Relaxed surfaces of SiO2 (P-1)

Miller indices refer to the conventional cell with roughly a = 8.9 Å, b = 10.3 Å, c = 8.8 Å, alpha = 89.6°, beta = 91.6°, gamma = 89.2°. A slab's termination, or an adsorbate's site, needn't be the most stable one. Unless it was free, the lattice is the bulk crystal's, which may come from another functional.

A (001) slab (64 O and 32 Si atoms), relaxed in r2SCAN+rVV10:
96
Lattice="8.8485 0 0 0.1914 10.2403 0 0 0 31.3833" pbc="T T F"
O 8.434 0.103 7.716
O 6.353 9.303 8.807
Si 0.2 1.084 8.899
O 1.805 1.112 8.914
O 8.536 2.602 8.885
O 8.481 7.856 8.887
Si 7.954 9.365 8.871
O 6.223 3.787 8.997
O 8.458 5.231 9.044
O 4.291 5.539 9.042
O 1.887 6.571 9.044
O 3.683 2.96 9.109
O 4.003 8.165 9.169
Si 7.751 3.858 9.515
Si 0.354 6.575 9.539
Si 4.747 4.087 9.571
Si 3.382 6.742 9.613
O 4.206 0.479 9.745
Si 5.049 9.254 9.744
Si 3.073 1.614 9.765
O 8.372 0.11 10.072
O 7.787 3.776 11.119
O 0.295 6.682 11.144
O 4.796 4.08 11.178
O 3.35 6.668 11.219
O 2.612 1.886 11.299
O 5.492 8.86 11.253
Si 7.806 3.872 12.725
O 3.779 0.08 12.831
Si 3.112 1.537 12.806
Si 4.802 4.03 12.786
Si 0.343 6.569 12.751
Si 3.344 6.648 12.827
Si 5.037 9.123 12.789
O 8.793 5.063 13.186
O 8.302 2.462 13.291
O 4.205 2.621 13.288
O 6.324 4.189 13.289
O 1.824 6.888 13.317
O 3.883 5.224 13.36
O 8.143 7.623 13.356
O 4.319 7.803 13.382
O 6.321 9.488 13.679
O 8.879 10.135 13.716
O 1.867 1.567 13.812
Si 0.301 1.387 14.126
Si 7.8 9.002 14.11
O 0.039 1.64 15.689
O 7.838 8.747 15.694
Si 0.077 1.385 17.273
Si 7.576 9 17.257
O 6.011 8.82 17.571
O 7.847 0.252 17.667
O 1.556 0.899 17.704
O 3.558 2.584 18.002
O 8.583 2.764 18.027
O 3.994 5.163 18.023
O 6.053 3.499 18.066
O 1.554 6.198 18.094
O 3.672 7.766 18.096
O 8.423 7.925 18.093
O 7.932 5.323 18.197
O 3.907 0.067 18.553
Si 2.841 1.263 18.595
Si 4.534 3.739 18.556
Si 7.534 3.818 18.632
Si 3.075 6.357 18.598
Si 4.765 8.85 18.577
Si 8.92 6.515 18.658
O 2.385 1.527 20.131
O 5.266 8.501 20.085
O 4.527 3.719 20.165
O 7.583 3.705 20.239
O 3.081 6.307 20.205
O 8.939 6.61 20.264
O 8.163 0.036 21.311
Si 2.829 1.132 21.639
Si 4.804 8.773 21.619
O 3.672 9.908 21.639
Si 4.496 3.645 21.771
Si 7.524 3.811 21.844
Si 3.13 6.3 21.812
Si 0.127 6.529 21.868
O 3.874 2.222 22.214
O 5.99 3.816 22.34
O 3.587 4.848 22.341
O 8.268 5.156 22.34
O 4.195 7.427 22.275
O 1.654 6.599 22.386
Si 8.772 1.022 22.512
O 8.244 2.531 22.497
O 8.19 7.785 22.498
O 6.072 9.275 22.47
Si 7.677 9.303 22.484
O 1.524 1.084 22.576
O 8.1 0.043 23.667

A (110) slab (64 O and 32 Si atoms), relaxed in r2SCAN+rVV10 with the first 36 atoms held:
96
Lattice="8.9276 0 0 -0.4318 13.4024 0 0 0 27.0086" pbc="T T F"
O 1.647 10.836 11.25
O 2.107 0.069 11.435
Si 7.071 1.086 11.51
Si 1.33 1.472 11.535
O 8.674 1.191 11.553
O 6.25 6.269 11.627
O 1.464 7.017 11.927
O 3.804 12.098 12.043
O 6.24 13.032 12.045
Si 5.354 11.692 12.061
Si 2.202 12.098 12.084
O 6.42 2.22 12.46
O 1.784 2.244 12.882
Si 6.689 6.047 13.162
O 8.291 6.162 13.265
Si 0.966 6.299 13.28
O 1.618 4.828 13.378
O 5.696 10.842 13.394
O 6.205 4.583 13.631
O 1.695 11.971 13.614
Si 6.857 3.111 13.729
O 8.46 3.249 13.744
Si 1.134 3.363 13.847
O 6.039 7.166 14.127
O 1.403 7.19 14.548
Si 5.189 10.715 14.925
Si 2.037 11.121 14.948
O 1.151 9.781 14.963
O 3.587 10.715 14.965
O 6.36 2.394 15.082
O 1.573 3.141 15.381
Si 6.493 7.939 15.473
O 8.076 8.219 15.456
Si 0.752 8.324 15.499
O 5.716 9.341 15.574
O 5.744 11.977 15.759
O 5.861 11.803 5.971
Si 6.518 12.212 7.274
O 8.248 12.435 7.261
O 4.006 5.098 7.708
O 6.606 0.397 7.785
O 1.846 3.569 8.125
Si 0.587 12.606 8.119
O 5.994 3.159 8.23
O 1.623 0.671 8.283
O 8.453 2.231 8.448
Si 6.861 1.788 8.543
O 6.479 11.021 8.493
Si 1.11 2.245 8.708
Si 5.188 4.499 8.727
Si 2.818 4.729 8.808
O 1.207 11.311 8.796
O 6.208 5.702 9.141
O 1.946 5.967 9.456
O 3.989 4.15 9.847
O 6.404 8.382 9.751
O 1.367 8.627 9.794
Si 6.662 10.035 9.754
Si 0.879 10.169 10.014
O 6.503 1.419 10.07
O 1.586 2.367 10.242
O 8.434 6.749 10.153
Si 6.801 6.827 10.169
O 8.222 10.195 10.244
Si 1.089 7.076 10.323
O 5.684 10.658 10.878
O 1.707 12.155 16.13
Si 6.734 2.334 16.686
Si 1.022 2.583 16.84
O 6.237 7.044 16.766
O 8.097 12.618 16.765
O 8.317 2.662 16.855
O 1.32 7.991 16.939
Si 6.513 12.644 16.994
O 6.456 0.783 17.215
O 3.834 5.261 17.162
O 1.419 1.028 17.257
Si 0.729 12.778 17.254
O 5.877 3.444 17.553
O 1.615 3.709 17.867
Si 5.005 4.682 18.201
O 6.184 11.502 18.213
Si 2.635 4.912 18.281
Si 6.713 7.165 18.301
Si 0.962 7.622 18.466
O 0.912 11.792 18.515
O 8.298 7.179 18.56
O 6.2 8.74 18.725
O 1.829 6.252 18.779
O 5.977 5.842 18.884
Si 6.805 10.206 18.89
O 1.217 9.013 19.224
O 3.817 4.313 19.3
O 8.071 10.378 19.748
Si 0.873 10.6 19.734
O 1.53 11.01 21.038

A (010) slab (64 O and 32 Si atoms), relaxed in r2SCAN+rVV10:
96
Lattice="8.8485 0 0 0.3875 8.9192 0 0 0 33.8025" pbc="T T F"
O 8.21 2.448 7.252
O 4.211 8.848 7.339
O 2.024 1.956 7.774
O 2.819 6.465 7.756
O 1.175 4.345 8.045
Si 0.59 2.714 8.108
Si 1.46 5.83 8.237
Si 3.152 1.049 8.392
Si 3.804 7.64 8.357
O 0.461 6.835 8.889
O 5.012 6.859 9.073
O 4.273 1.914 9.174
O 3.007 8.684 9.364
O 0.438 2.532 9.757
O 8.302 0.109 10.227
O 6.682 2.214 10.332
Si 8.724 7.441 10.305
Si 5.211 1.58 10.452
O 7.264 6.785 10.477
Si 5.74 7.303 10.46
Si 8.198 1.701 10.587
O 5.766 8.898 10.579
O 0.862 6.874 11.443
O 4.91 6.666 11.682
O 4.476 2.119 11.788
O 8.504 1.865 12.176
O 2.154 1.978 13.031
Si 1.266 7.124 12.995
O 4.147 8.815 13.019
Si 3.695 1.506 13.057
Si 4.256 7.212 13.054
O 2.774 6.595 13.219
Si 0.682 1.375 13.315
O 1.146 8.685 13.329
O 9.105 6.308 13.937
O 5.193 6.75 14.277
O 4.386 2.02 14.419
O 0.175 1.827 14.77
O 5.928 0.02 15.253
Si 8.692 5.893 15.436
O 8.559 4.299 15.476
Si 5.396 1.52 15.57
O 6.636 2.533 15.636
Si 5.949 7.389 15.551
Si 8.216 2.767 15.793
O 7.291 6.566 15.841
O 0.968 6.387 16.488
O 4.981 7.29 16.821
O 4.638 1.517 16.981
O 8.651 2.42 17.314
O 2.328 2.241 17.962
Si 1.403 6.04 18.009
O 2.983 6.274 18.167
Si 4.223 7.288 18.232
Si 3.67 1.419 18.252
O 1.06 4.508 18.326
Si 0.927 2.914 18.366
O 3.691 8.787 18.55
O 0.595 6.98 19.032
O 5.233 6.787 19.384
O 4.426 2.057 19.526
O 0.514 2.499 19.866
O 8.473 0.122 20.473
Si 8.937 7.432 20.487
O 6.845 2.212 20.583
Si 5.363 1.595 20.749
Si 5.924 7.301 20.746
Si 8.353 1.683 20.808
O 7.465 6.829 20.772
O 5.86 8.911 20.784
O 1.115 6.942 21.627
O 5.143 6.688 22.014
O 4.709 2.141 22.121
O 8.756 1.933 22.36
Si 1.421 7.106 23.216
O 4.24 8.828 23.223
Si 3.879 1.504 23.343
O 2.355 2.022 23.325
Si 4.408 7.227 23.351
Si 0.894 1.366 23.498
O 2.937 6.593 23.47
O 1.316 8.698 23.576
O 0.332 6.275 24.045
O 6.612 0.123 24.438
O 5.346 6.893 24.628
O 4.606 1.948 24.73
O 0.31 1.972 24.914
Si 5.815 1.167 25.446
Si 6.467 7.758 25.41
Si 8.158 2.977 25.565
Si 9.029 6.093 25.695
O 8.444 4.462 25.758
O 6.799 2.342 26.046
O 7.595 6.851 26.028
O 5.796 8.878 26.464
O 1.409 6.359 26.551

A (2-21) slab (128 O and 64 Si atoms), relaxed in r2SCAN+rVV10 with the first 72 atoms held:
192
Lattice="13.6596 0 0 -6.2957 19.2662 0 0 0 25.9895" pbc="T T F"
Si 12.081 2.589 10.941
O 6.296 11.436 10.986
Si 1.359 5.791 11.099
O 0.848 16.21 11.054
O -0.186 6.265 11.168
O 2.558 2.037 11.296
O 7.058 8.953 11.268
O 3.468 16.292 11.336
O 10.158 8.8 11.374
Si 6.338 0.884 11.453
O 12.001 4.094 11.486
Si 10.082 10.413 11.529
Si 4.978 16.834 11.531
Si -1.62 5.688 11.645
O 6.807 6.381 11.713
Si 3.348 0.738 11.801
O 11.251 1.64 11.939
Si 7.103 10.414 11.94
O 1.413 10.7 11.92
O -3.12 16.553 11.953
O 4.883 1.141 12.092
O 8.642 10.861 12.109
Si 2.055 16.334 12.123
O 4.966 18.302 12.185
O -2.426 10.905 12.529
O 5.769 15.807 12.497
O 7.451 0.952 12.614
O 1.986 5.855 12.582
O 1.958 17.724 12.926
Si 11.165 0.426 12.988
O 4.578 5.899 13.002
O 8.337 15.619 13.019
O 2.68 0.207 13.158
O -1.853 6.06 13.19
Si 6.117 6.345 13.171
O 1.969 15.12 13.172
Si -3.788 16.022 13.31
O 6.413 10.379 13.398
Si 1.18 11.072 13.466
Si 3.138 6.347 13.582
O 1.219 12.666 13.625
Si 1.946 19.192 13.58
O 3.062 7.96 13.737
Si 6.882 15.876 13.658
O 9.752 0.468 13.775
O 6.162 7.807 13.843
O -2.997 14.723 13.815
O -0.254 10.495 13.943
Si -1.799 10.969 14.012
O 12.372 0.55 14.057
O 6.924 5.323 14.125
Si 1.139 14.17 14.17
O -0.405 14.645 14.239
O 6.838 17.333 14.339
O 9.544 5.406 14.407
O 2.338 10.417 14.367
O -3.721 17.18 14.445
Si 6.118 9.264 14.524
Si 11.054 5.948 14.601
O -1.879 12.474 14.557
Si -3.798 18.793 14.6
Si -1.84 14.068 14.716
O 6.587 14.761 14.784
Si 3.128 9.118 14.872
O 2.956 5.666 15.023
O -2.629 10.02 15.01
Si 6.883 18.794 15.011
O 1.194 19.08 14.991
Si 8.131 5.448 15.194
O 4.663 9.521 15.163
O -5.237 19.24 15.18
O 11.042 7.416 15.256
O 2.531 18.4 6.861
O 6.025 8.609 6.96
O -1.273 8.732 6.973
O 10.699 1.108 7.309
Si -2.877 8.943 7.433
O 0.375 13.367 7.44
O -4.108 15.61 7.393
Si 0.157 9.143 7.494
O 0.608 10.623 7.462
Si 3.951 18.832 7.524
O -3.102 10.561 7.567
O 4.966 17.627 7.578
O -4.391 18.542 7.832
Si 5.992 13.637 7.932
O 6.978 0.789 8.044
O 1.086 7.976 7.982
Si -4.471 14.16 7.964
O 7.373 16.701 8.037
O 6.192 3.407 8.09
O 7.685 13.742 8.143
O -3.366 13.094 8.234
O 5.379 15.111 8.194
Si -4.732 16.967 8.189
Si 1.591 18.784 8.151
O 3.709 7.947 8.259
Si 5.282 8.482 8.324
Si 0.322 12.115 8.311
Si 0.974 0.459 8.508
Si 5.84 16.634 8.517
Si 10.055 1.735 8.713
O 8.73 2.58 8.717
Si -2.727 11.621 8.744
O 0.91 17.47 8.748
O 13.173 0.114 8.757
Si 7.048 2.329 8.763
O 1.656 1.858 8.898
O 10.741 8.241 8.887
O 5.33 12.601 8.934
O 9.432 0.027 9.015
O -1.168 11.729 8.974
Si 2.364 8.014 9.086
O 5.148 9.951 9.083
O 5.948 7.47 9.434
O 11.253 2.383 9.538
O 1.333 11.914 9.578
O -4.14 16.692 9.65
O 2.144 9.408 9.845
O 8.542 7.24 9.949
Si 5.097 11.296 9.911
O -1.491 16.806 9.866
O 2.135 6.778 10.084
O -3.45 11.188 10.103
O 5.679 16.922 10.074
Si 0.054 17.247 10.124
Si 10.059 7.636 10.246
O 6.742 1.949 10.333
Si 1.427 2.671 10.366
O 1.472 4.279 10.424
Si 2.146 10.888 10.501
Si -2.898 17.245 10.548
Si 7.06 7.495 10.573
O -3.058 18.855 10.637
O 10.911 6.356 10.705
O 3.667 11.431 10.659
O -0.037 2.167 10.824
O 0.014 18.667 10.837
O 3.742 0.012 15.471
O 11.933 4.949 15.501
O 7.266 9.306 15.638
O 1.852 14.422 15.613
O 5.473 2.737 15.7
O 3.535 16.728 15.801
O 8.069 6.813 16.023
Si -2.803 8.794 16.045
O 7.904 4.124 16.136
O 0.826 4.726 16.194
O 2.404 8.569 16.192
O 4.388 14.223 16.197
O -2.247 14.54 16.247
Si 5.971 14.557 16.258
Si 3.094 15.191 16.308
Si 2.364 5.152 16.437
O -4.559 16.071 16.471
O 6.258 18.624 16.469
Si 7.304 0.034 16.597
Si 6.833 3.028 16.634
Si 7.95 8.301 16.739
Si -0.709 4.753 16.766
O 7.575 1.603 16.901
O 3.269 3.901 16.929
O 9.504 8.827 16.853
O 6.709 13.297 16.951
Si -2.117 19.245 17.028
Si 4.525 2.922 17.065
O -1.526 8.869 17.114
Si -3.593 14.885 17.109
O 6.238 15.896 17.095
O -0.516 18.848 17.058
O -4.368 13.48 17.285
Si 8.017 12.519 17.436
Si 3.318 17.299 17.376
O 2.162 18.436 17.39
O -0.815 6.293 17.497
O 2.444 6.332 17.528
O 3.999 1.477 17.613
Si -0.482 7.799 17.61
Si 6.271 17.436 17.568
O -1.073 3.595 17.739
Si 2.462 7.956 17.714
O -3.239 18.242 17.716
O 2.778 15.784 17.818
Si -4.349 17.038 17.823
O 5.853 3.444 17.911
O 8.097 11.098 17.932
O 7.18 8.138 18.111
O 0.862 8.311 18.197
O 4.729 17.656 18.155
O 7.794 17.525 18.278
O -3.512 15.757 18.523
O 3.504 8.565 18.698

A (-211) slab (96 O and 48 Si atoms), relaxed in r2SCAN+rVV10 with the first 52 atoms held:
144
Lattice="13.5555 0 0 -2.2368 15.9774 0 0 0 24.6635" pbc="T T F"
Si 1.634 9.411 10.275
O 1.568 15.816 10.34
O 9.751 0.162 10.591
O 7.341 3.251 10.703
Si 9.685 6.567 10.657
O 9.081 8.043 10.885
O 0.6 3.652 10.991
O 9.439 14.367 10.989
O 4.47 7.149 11.128
O 8.622 5.484 11.192
Si 7.641 8.706 11.194
Si 10.362 13.079 11.314
O 11.068 6.441 11.476
Si 7.501 4.47 11.743
Si 8.272 15.241 11.689
O 1.363 9.699 11.841
O 7.852 10.155 11.846
Si 3.721 13.002 11.801
O 6.094 5.239 11.886
Si 1.805 15.341 11.857
O -1.844 13.564 12.039
O 3.195 14.521 11.973
Si 5.558 6.722 12.225
O 6.792 7.776 12.216
O 9.587 12.071 12.289
O 0.6 14.371 12.295
O 12.234 2.582 12.447
Si -0.088 3.636 12.438
O 2.634 11.964 12.369
O 7.203 14.264 12.375
O 5.077 12.772 12.625
O 0.039 11.815 12.69
O 11.174 0.203 12.817
O 4.108 0.659 12.823
O -0.623 5.119 12.778
Si 1.428 10.994 12.807
Si 11.525 5.889 12.92
Si -0.488 13.333 12.862
Si 8.517 11.095 12.974
O 7.958 3.917 13.187
Si 6.427 13.257 13.349
Si 11.384 1.652 13.47
O 1.001 3.209 13.536
O 10.404 4.874 13.471
O 4.87 6.706 13.673
O 7.35 11.968 13.675
O 9.944 2.315 13.778
Si 9.341 3.791 14.007
O 11.685 7.107 13.961
O 9.275 10.197 14.072
O 1.666 10.52 14.323
Si 3.836 0.948 14.388
O 0.817 13.388 6.788
O 6.654 9.212 7.213
O 0.736 10.641 7.172
O 3.901 3.85 7.293
O -0.653 8.225 7.314
Si 1.288 12.037 7.63
O 11.055 3.889 7.663
O -1.833 13.414 7.7
Si -0.298 13.926 7.83
Si -0.363 9.573 7.948
O 2.828 12.182 8.006
O 3.952 1.261 8.17
O 11.886 10.653 8.16
O 10.937 1.138 8.329
Si 4.575 2.742 8.291
O 6.17 2.692 8.254
O 8.383 4.069 8.408
O -0.139 15.403 8.367
Si 11.613 2.614 8.508
Si 5.885 9.356 8.519
Si 3.196 4.548 8.625
O 1.639 4.11 8.678
Si 9.905 4.431 8.694
Si -1.695 12.11 8.724
O 13.132 2.549 8.841
O 4.532 8.409 8.778
O 5.177 10.878 8.808
O 3.491 6.055 8.895
O 0.049 12.609 8.926
O 8.293 1.52 8.987
Si 7.47 2.915 9.122
Si 2.926 0.552 9.201
O 10.098 5.924 9.194
Si 3.781 11.513 9.194
Si 9.777 1.286 9.477
O 0.264 9.642 9.493
Si 0.972 2.976 9.595
O 4.03 3.513 9.644
O 1.823 1.608 9.75
Si 3.724 7.436 9.712
O 10.416 2.966 9.774
O 6.766 8.958 9.902
O 2.768 10.467 9.862
O 10.867 12.342 9.956
O 2.233 7.933 10.091
O 3.998 12.74 10.241
O -0.765 13.596 14.422
O 3.238 2.426 14.572
O 5.922 13.994 14.707
O 12.26 1.401 14.762
O 0.466 15.869 14.801
O 8.61 7.392 14.889
O 3.648 8.75 14.914
Si 1.747 2.922 14.951
O 1.441 6.845 15.02
Si 4.498 7.382 15.069
O 5.206 0.716 15.171
Si 9.248 9.072 15.187
O 8.928 4.434 15.469
Si 11.556 7.443 15.542
Si 2.545 9.806 15.463
Si -0.547 14.822 15.469
O 10.733 8.838 15.676
O 3.184 13.726 15.737
O 1.98 4.303 15.768
O 5.894 7.809 15.822
O 0.938 1.949 15.885
Si 4.928 14.225 15.939
O -1.943 15.457 15.855
Si 2.274 5.81 16.038
Si 9.121 5.928 15.97
O 3.832 6.248 15.985
Si 13.141 1.002 16.145
Si 7.413 7.744 16.156
O 10.643 6.289 16.255
O 8.089 9.22 16.334
O 3.373 10.933 16.297
Si 0.896 7.616 16.373
O -0.699 7.666 16.409
O 1.519 9.097 16.494
O 4.903 15.683 16.503
Si 5.834 0.785 16.716
O 0.406 14.153 16.657
Si 3.532 12.41 16.833
O 7.971 6.469 17.001
O 5.066 12.921 16.963
Si 1.945 14.299 17.034
O 6.123 2.133 17.35
O 1.57 6.508 17.37
O 12.372 1.146 17.45
O 2.498 15.694 17.491
O 2.417 12.948 17.876

A (2-10) slab (96 O and 48 Si atoms), relaxed in r2SCAN+rVV10 with the first 54 atoms held:
144
Lattice="8.9276 0 0 0.2887 22.4631 0 0 0 25.8118" pbc="T T F"
O 7.103 7.382 10.892
O 1.345 7.819 10.89
O 4.26 17.215 10.898
Si 5.862 17.252 10.88
Si 2.875 20.411 10.902
O 4.477 20.448 10.884
Si 2.71 17.407 11.256
O 6.375 3.393 11.365
O 2.368 18.976 11.448
O 6.648 9.888 11.502
O 1.739 3.023 11.568
Si 7.145 11.418 11.565
O 8.748 11.463 11.695
O 6.913 20.849 11.727
Si 1.422 11.42 11.843
O 2.348 21.59 11.86
Si 7.089 8.451 12.087
O 1.861 9.94 12.305
O 6.485 0.956 12.365
Si 1.206 8.465 12.352
O 6.417 17.044 12.379
Si 6.83 2.512 12.643
O 2.377 16.624 12.619
O 8.564 8.549 12.755
O 6.493 12.141 12.85
Si 7.312 21.961 12.811
O 8.413 2.649 12.888
O 8.915 21.968 12.924
Si 1.088 2.655 13.001
O 1.907 12.475 12.962
O 8.764 16.067 13.057
O 6.023 7.992 13.192
Si 1.571 22.105 13.169
O 1.627 1.198 13.447
O 1.984 7.572 13.433
O 6.539 14.676 13.506
Si 7.194 16.152 13.46
Si 1.311 16.166 13.725
O 6.053 3.026 13.951
Si 6.978 13.196 13.969
O 1.487 3.767 14.085
O 8.58 13.153 14.116
Si 1.255 13.198 14.247
O 6.661 21.593 14.244
O 1.752 14.728 14.31
O 6.032 5.64 14.364
O 2.025 21.223 14.447
Si 5.691 7.21 14.555
O 3.923 4.168 14.928
Si 5.525 4.205 14.91
Si 2.539 7.364 14.932
O 4.141 7.401 14.914
O 7.056 16.797 14.922
O 1.297 17.235 14.92
O 4.176 7.852 6.572
O 6.598 16.591 7.34
O 6.878 0.395 7.398
O 8.922 2.258 7.403
O 2.187 16.145 7.506
Si 1.664 2.086 7.573
O 1.777 0.425 7.873
O 8.995 20.832 7.865
O 5.799 11.775 8.028
Si 4.234 7.978 8.114
O 2.94 12 8.124
Si 7.708 1.586 8.168
Si 4.322 11.181 8.242
O 6.98 14.087 8.331
Si 7.656 21.626 8.333
Si 7.165 15.731 8.524
O 4.21 9.655 8.58
O 8.853 12.175 8.574
Si 1.209 21.77 8.612
O 5.765 7.493 8.707
Si 7.203 12.584 8.74
O 2.8 7.371 8.827
Si 1.421 15.762 8.822
O 8.743 15.933 8.798
O 6.688 2.569 8.896
O 8.75 6.951 8.937
O 2.014 2.852 8.987
Si 1.531 12.56 9.01
O 8.43 0.291 9.234
O 1.659 14.134 9.188
O 6.488 20.963 9.151
O 6.756 5.222 9.415
Si 7.108 6.829 9.384
O 2.131 20.823 9.498
Si 1.409 6.892 9.573
Si 7.093 3.766 9.958
O 1.67 5.318 10.013
O 6.424 16.069 9.96
O 8.672 3.55 10.094
O 1.853 16.696 10.108
Si 1.34 3.751 10.163
O 6.757 12.243 10.252
O 6.382 18.689 10.347
O 1.968 11.789 10.374
Si 6.035 20.219 10.546
Si 2.365 4.398 15.266
O 6.433 12.827 15.437
O 2.019 5.927 15.464
O 1.643 12.373 15.56
Si 7.06 20.865 15.648
O 6.548 7.92 15.704
O 8.656 21.067 15.718
O 6.73 19.298 15.798
O 1.976 8.547 15.852
Si 1.307 20.85 15.853
Si 6.991 17.724 16.239
O 6.27 3.793 16.314
Si 1.292 17.787 16.428
O 1.644 19.395 16.397
O 8.609 1.862 16.577
O 6.742 10.482 16.624
O 1.912 3.653 16.661
Si 6.869 12.056 16.802
O 6.387 21.765 16.825
O 8.578 17.665 16.875
O 1.713 22.047 16.916
O 8.585 8.683 17.013
Si 6.98 8.854 16.989
O 5.601 17.245 16.985
Si 1.198 12.032 17.072
O 2.635 17.123 17.105
Si 7.191 2.846 17.2
O 8.475 12.442 17.237
O 4.19 14.961 17.231
Si 1.235 8.885 17.287
Si 0.744 2.991 17.478
O 1.42 10.53 17.48
Si 0.404 0.568 17.643
Si 4.078 13.435 17.57
O 5.46 12.617 17.688
Si 4.166 16.638 17.698
O 2.602 12.841 17.784
O 6.335 1.728 17.939
O 8.333 3.784 17.947
Si 6.448 0.067 18.239
O 6.213 8.471 18.306
O 1.234 1.758 18.414
O 8.406 22.358 18.409
O 1.803 8.026 18.472
O 4.225 16.765 19.24

A (310) slab (128 O and 64 Si atoms), relaxed in r2SCAN+rVV10 with the first 72 atoms held:
192
Lattice="8.9276 0 0 -0.5272 31.8114 0 0 0 24.8242" pbc="T T F"
O 6.08 11.693 10.427
O 8.132 25.036 10.408
Si 7.023 5.933 10.492
Si 6.761 16.663 10.515
O 1.368 20.963 10.543
O 6.08 1.831 10.65
O 8.626 6.009 10.576
O 8.364 16.78 10.588
Si 1.282 6.271 10.679
Si 1.038 16.84 10.729
O 2.041 11.52 10.879
O 1.523 18.366 10.927
O 6.109 18.036 11.052
O 5.592 24.881 11.099
Si 6.594 19.561 11.249
O 2.079 2.76 11.329
Si 6.35 30.131 11.299
O 6.264 15.438 11.436
O 8.196 19.621 11.391
O 7.933 30.393 11.403
Si 0.871 19.739 11.463
Si 0.609 30.469 11.486
O 1.535 0.204 11.62
O 8.427 11.366 11.571
O 1.552 24.709 11.551
O 6.372 6.556 11.835
Si 6.858 11.687 11.829
O 3.971 1.049 12.018
Si 5.573 1.066 11.982
Si 0.975 11.866 12.026
O 1.477 15.988 12.024
O 5.573 31.358 11.986
O 6.005 28.751 12.07
Si 2.421 1.424 12.175
O 1.737 6.398 12.226
O 0.961 13.45 12.273
O 6.719 13.113 12.551
O 5.943 20.165 12.598
Si 5.259 25.139 12.649
O 6.203 10.575 12.8
Si 6.705 14.697 12.799
Si 2.107 25.497 12.843
O 3.709 25.515 12.806
O 1.579 27.016 12.838
O 1.148 29.623 12.754
Si 0.822 14.876 12.995
O 1.308 20.007 12.99
O 6.145 26.359 13.204
O 6.128 1.854 13.273
O 8.18 15.197 13.253
Si 6.544 27.906 13.338
Si 6.809 6.824 13.361
O 8.412 6.942 13.433
O 1.416 11.125 13.389
O 8.147 27.982 13.422
O 5.601 23.803 13.496
Si 0.802 28.244 13.525
Si 1.086 7.002 13.575
O 2.088 1.682 13.725
O 1.571 8.527 13.772
O 6.157 8.197 13.898
O 5.639 15.043 13.945
Si 6.642 9.723 14.095
Si 6.398 20.292 14.145
O 8.243 9.783 14.237
O 7.981 20.554 14.248
O 1.6 24.732 14.174
O 6.312 5.6 14.281
Si 0.919 9.9 14.309
Si 0.656 20.63 14.332
O 8.475 1.528 14.416
O 1.599 14.87 14.397
O 4.114 13.353 6.564
Si 5.734 12.834 6.747
O 6.33 8.062 6.851
O 8.872 1.701 7.093
O 1.98 7.873 7.192
O 6.433 14.236 7.218
O 1.853 14.609 7.3
O 8.53 16.103 7.329
O 8.464 26.507 7.328
Si 2.828 13.39 7.445
O 6.101 21.435 7.454
O 6.202 28.069 7.668
O 5.686 11.729 7.906
O 2.002 21.35 7.943
O 1.21 28.612 7.958
Si 7.559 1.523 8.107
Si 7.341 15.222 8.098
Si 7.036 26.72 8.074
O 1.208 31.603 8.075
O 8.063 30.11 8.171
Si 0.98 1.262 8.326
O 6.496 2.717 8.332
Si 6.91 8.071 8.312
Si 0.743 15.37 8.255
O 8.524 8.156 8.403
Si 1.197 8.328 8.473
O 2.422 12.302 8.456
Si 0.502 27.238 8.455
Si 0.743 30.116 8.528
O 6.261 25.497 8.665
Si 6.96 29.092 8.705
O 1.973 2.433 8.758
O 1.424 9.935 8.838
O 8.531 14.377 8.931
O 8.383 21.317 8.86
Si 6.771 21.486 8.864
O 6.402 16.184 8.993
Si 1.012 21.693 9.102
O 6.494 6.765 9.229
O 6.389 9.407 9.156
Si 5.561 10.75 9.219
O 1.611 16.186 9.337
O 1.266 26.15 9.329
O 7.923 27.752 9.297
O 8.594 1.068 9.35
O 3.986 10.457 9.446
Si 2.466 10.942 9.447
O 1.023 23.376 9.373
O 6.564 22.982 9.602
O 4.171 3.386 9.679
O 5.974 29.789 9.742
Si 5.762 3.149 9.763
Si 2.561 3.451 9.936
O 1.687 7.584 9.868
O 2.014 4.949 9.979
O 6.163 20.451 9.99
Si 6.657 24.489 9.953
Si 0.782 24.725 10.132
O 1.139 29.883 10.077
O 6.549 4.388 10.36
O 1.094 22.195 14.45
Si 6.903 1.824 14.688
O 5.925 28.405 14.734
O 1.515 6.094 14.826
Si 5.1 23.077 14.843
Si 1.031 2.014 14.898
O 5.693 21.621 14.869
O 5.972 18.997 14.958
Si 1.926 23.392 15.04
O 3.514 23.144 15.086
O 1.134 28.578 15.071
O 1.127 3.534 15.273
O 7.959 30.397 15.309
O 6.648 3.187 15.442
Si 5.217 15.628 15.377
O 3.696 16.108 15.371
O 6.436 0.428 15.493
O 6.068 10.381 15.487
Si 2.12 15.822 15.6
O 1.201 19.83 15.602
Si 6.68 4.845 15.702
O 1.31 17.178 15.653
O 1.277 10.386 15.83
Si 0.914 5.041 15.938
O 8.073 12.193 15.888
O 8.232 5.232 15.957
O 6.247 16.648 15.985
O 5.679 24.162 16.038
Si 0.106 29.362 16.045
O 1.44 1.01 16.155
Si 6.408 28.39 16.272
Si 6.793 31.142 16.253
O 5.268 14.276 16.374
Si 6.487 18.251 16.355
O 8.091 18.423 16.365
Si 0.775 18.501 16.509
O 1.354 23.836 16.521
Si 6.499 25.409 16.474
Si 6.935 11.198 16.566
O 7.99 28.212 16.592
Si 0.337 11.351 16.721
O 8.032 25.161 16.689
O 5.875 26.835 16.75
O 5.933 29.832 16.846
O 5.708 5.225 16.879
O 1.987 14.857 16.921
Si 0.737 25.25 16.912
O 0.881 30.294 17.12
Si 0.916 0.054 17.323
O 8.207 0.021 17.441
O 1.572 5.152 17.363
Si 4.852 13.181 17.375
O 1.414 26.492 17.431
O 8.077 10.472 17.495
O 5.824 11.96 17.52
O 1.244 12.344 17.594
O 5.74 18.742 17.637
O 1.333 18.526 17.972
Si 1.942 13.743 18.074
O 3.562 13.223 18.25
